Relaxed structures: Cu2WS4 on WSeS

In the stack, the two sheets are strained by up to about 3% to share a cell.

The stack (Cu10S35Se15W20), relaxed in r2SCAN+rVV10:
80
Lattice="11.8702 0 0 -0.2208 11.8681 0 0 0 23.1038" pbc="T T F"
Se 6.856 0.262 7.021
Se 3.676 1.054 7.017
Se 0.493 1.847 7.016
Se 9.183 2.636 7.025
Se 6.007 3.427 7.02
Se 2.825 4.219 7.015
Se 11.512 5.01 7.02
Se 8.334 5.8 7.025
Se 5.157 6.591 7.019
Se 1.975 7.385 7.015
Se 10.662 8.173 7.021
Se 7.486 8.965 7.023
Se 4.306 9.756 7.019
Se 1.124 10.55 7.014
Se 9.81 11.339 7.023
W 11.867 0.004 8.697
W 8.687 0.794 8.707
W 5.506 1.584 8.7
W 2.328 2.379 8.696
W 11.017 3.167 8.703
W 7.837 3.959 8.708
W 4.656 4.748 8.698
W 1.478 5.543 8.695
W 10.167 6.332 8.706
W 6.987 7.123 8.705
W 3.808 7.915 8.698
W 0.625 8.709 8.696
W 9.317 9.497 8.707
W 6.135 10.286 8.703
W 2.959 11.08 8.697
S 6.85 0.259 10.211
S 3.672 1.055 10.212
S 0.502 1.842 10.203
S 9.187 2.635 10.223
S 6 3.423 10.21
S 2.823 4.224 10.208
S 11.522 5.009 10.211
S 8.334 5.802 10.222
S 5.152 6.587 10.211
S 1.974 7.389 10.2
S 10.668 8.174 10.218
S 7.482 8.965 10.216
S 4.302 9.754 10.215
S 1.128 10.551 10.198
S 9.818 11.338 10.221
S 7.989 0.839 13.496
S 11.575 1.879 13.506
S 3.198 3.206 13.502
S 6.793 4.256 13.497
S 10.269 5.586 13.494
S 1.998 6.615 13.503
S 5.478 7.963 13.491
S 9.076 8.999 13.494
S 0.682 10.326 13.511
S 4.286 11.37 13.493
W 0.307 0.17 14.815
Cu 6.248 0.168 14.816
Cu 9.78 1.354 14.819
Cu 1.458 2.541 14.815
W 7.389 2.546 14.807
Cu 4.994 3.737 14.816
W 2.597 4.912 14.815
Cu 8.53 4.919 14.82
Cu 0.198 6.097 14.819
Cu 3.736 7.29 14.814
W 9.673 7.292 14.808
Cu 7.279 8.48 14.81
W 4.882 9.665 14.809
Cu 10.812 9.667 14.823
Cu 2.487 10.854 14.818
S 2.021 0.748 16.123
S 5.677 1.967 16.117
S 9.102 3.12 16.119
S 0.882 4.337 16.122
S 4.31 5.495 16.122
S 7.959 6.717 16.117
S 11.386 7.866 16.119
S 3.17 9.088 16.12
S 6.595 10.243 16.118
S 10.243 11.46 16.124
